Relaxed structures: Fm-3m LaS(100) on Cmce CoGe2(110)

2 cells of LaS(100) on 1 of CoGe2(110), with [010] along [001]; the film is strained by +3.2% and −4.8% in the plane and +0.5% along its normal. The learned potential PET-MAD placed the film on the substrate, for up to three pairs of terminations. DFT then relaxed up to 6 Å on each side of the interface, with the rest of the substrate held and the rest of the film rigid, and the same atoms of each slab alone.

The interface (10 Co, 20 Ge, 8 La and 8 S atoms), relaxed in r2SCAN+rVV10:
46
Lattice="5.5841 0 0 0 6.0557 0 0 0 36" pbc="T T F"
Ge 1.453 0.252 6.525
Ge 3.921 0.577 7.112
Co 0.047 2.073 7.516
Ge 1.422 3.969 7.846
Ge 4.195 3.941 7.933
Co 0.003 5.832 8.617
Ge 1.913 1.329 8.8
Ge 4.709 1.804 9.669
Co 2.799 3.313 9.879
Ge 1.395 5.179 10.429
Ge 4.187 5.201 10.444
Co 2.802 1.055 11.037
Ge 0.889 2.597 11.246
Ge 3.678 3.075 12.136
Co 0 4.601 12.341
Ge 1.396 0.451 12.914
Ge 4.188 0.459 12.93
Co 0.003 2.368 13.51
Ge 1.915 3.901 13.697
Ge 4.755 4.369 14.653
Co 2.798 5.878 14.908
Ge 4.16 1.743 15.343
Ge 1.378 1.7 15.37
Co 2.762 3.633 15.926
Ge 0.902 5.141 16.352
Co 5.503 1.062 17.208
Ge 3.713 5.584 17.156
Ge 1.361 2.887 17.763
Ge 4.086 2.895 17.75
Co 5.458 4.738 18.485
La 5.482 1.484 20.103
La 2.687 4.441 20.185
S 2.69 1.39 20.741
S 5.486 4.61 20.677
S 5.483 1.458 23.404
S 2.688 4.465 23.36
La 2.69 1.441 23.544
La 5.48 4.487 23.499
S 2.689 1.438 26.421
La 5.482 1.441 26.428
La 2.69 4.469 26.428
S 5.481 4.466 26.421
La 2.688 1.438 29.236
La 5.48 4.466 29.236
S 5.481 1.438 29.502
S 2.689 4.466 29.502

The strained slab of Fm-3m LaS(100) alone (8 La and 8 S atoms), relaxed in r2SCAN+rVV10:
16
Lattice="5.5841 0 0 0 6.0557 0 0 0 22.4" pbc="T T F"
S 2.686 1.466 6.662
S 5.478 4.493 6.661
La 5.478 1.465 6.933
La 2.686 4.493 6.934
La 2.686 1.463 9.698
La 5.478 4.492 9.698
S 5.478 1.465 9.76
S 2.686 4.492 9.761
S 2.686 1.46 12.658
La 5.479 1.462 12.665
La 2.687 4.49 12.665
S 5.478 4.487 12.658
La 2.685 1.46 15.473
La 5.477 4.488 15.473
S 5.478 1.459 15.738
S 2.686 4.487 15.738

The interface (10 Co, 20 Ge, 8 La and 8 S atoms), relaxed in r2SCAN+rVV10:
46
Lattice="5.5841 0 0 0 6.0557 0 0 0 35.84" pbc="T T F"
Ge 4.411 5.476 6.632
Co 2.793 0.987 7.075
Ge 4.259 2.8 7.348
Ge 1.322 2.795 7.433
Ge 0.875 0.015 7.984
Co 2.749 4.623 8.062
Ge 3.687 0.555 9.134
Co 5.575 2.017 9.365
Ge 1.381 3.929 9.887
Ge 4.169 3.928 9.862
Co 5.58 5.817 10.443
Ge 1.889 1.302 10.67
Ge 4.694 1.794 11.595
Co 2.792 3.315 11.773
Ge 1.396 5.22 12.345
Ge 4.188 5.229 12.361
Co 2.787 1.075 12.934
Ge 0.886 2.592 13.133
Ge 3.68 3.059 14.066
Co 5.582 4.6 14.278
Ge 1.406 0.455 14.798
Ge 4.223 0.464 14.8
Co 5.583 2.38 15.413
Ge 1.928 3.823 15.641
Co 2.857 5.849 16.634
Ge 4.628 4.305 16.703
Ge 4.256 1.621 17.307
Ge 1.345 1.691 17.294
Ge 1.101 5.091 17.847
Co 2.816 3.444 18.043
La 2.833 0.398 19.875
La 0.028 3.256 19.939
S 2.844 3.427 20.35
S 0.013 0.284 20.523
S 2.836 0.324 23.115
S 0.045 3.329 23.101
La 2.837 3.353 23.235
La 0.043 0.302 23.305
S 0.043 0.318 26.157
La 2.836 0.32 26.164
La 0.044 3.348 26.164
S 2.835 3.345 26.157
La 0.042 0.318 28.972
La 2.834 3.346 28.972
S 2.834 0.318 29.237
S 0.043 3.345 29.237

The interface (10 Co, 20 Ge, 8 La and 8 S atoms), relaxed in r2SCAN+rVV10:
46
Lattice="5.5841 0 0 0 6.0557 0 0 0 38.4" pbc="T T F"
Co 2.732 1.006 7.669
Ge 1.271 2.824 8.014
Ge 4.169 2.848 8.025
Co 2.69 4.626 8.685
Ge 0.996 0.185 8.894
Ge 3.736 0.534 9.65
Co 5.563 2.037 10.004
Ge 1.377 3.914 10.521
Ge 4.151 3.961 10.48
Co 5.576 5.816 11.081
Ge 1.94 1.311 11.302
Ge 4.696 1.792 12.219
Co 2.794 3.334 12.401
Ge 1.396 5.22 12.974
Ge 4.188 5.229 12.991
Co 2.792 1.078 13.563
Ge 0.885 2.605 13.768
Ge 3.681 3.045 14.673
Co 0.001 4.562 14.88
Ge 1.391 0.447 15.461
Ge 4.189 0.454 15.468
Co 0.014 2.324 16.135
Ge 1.893 3.871 16.236
Ge 4.718 4.304 17.089
Co 2.794 5.821 17.283
Ge 1.376 1.675 18.119
Ge 4.187 1.707 18.073
Co 2.8 3.533 18.42
Ge 1.161 5.212 18.945
Ge 4.15 5.424 19.202
La 2.729 3.695 21.276
La 0.002 0.649 21.441
S 2.776 0.749 21.995
S 5.534 3.629 21.965
S 5.559 0.647 24.652
S 2.761 3.683 24.674
La 2.766 0.657 24.819
La 5.553 3.675 24.811
S 2.762 0.652 27.712
La 5.555 0.655 27.719
La 2.763 3.683 27.719
S 5.554 3.68 27.712
La 2.761 0.652 30.527
La 5.553 3.68 30.527
S 5.554 0.652 30.793
S 2.762 3.68 30.793
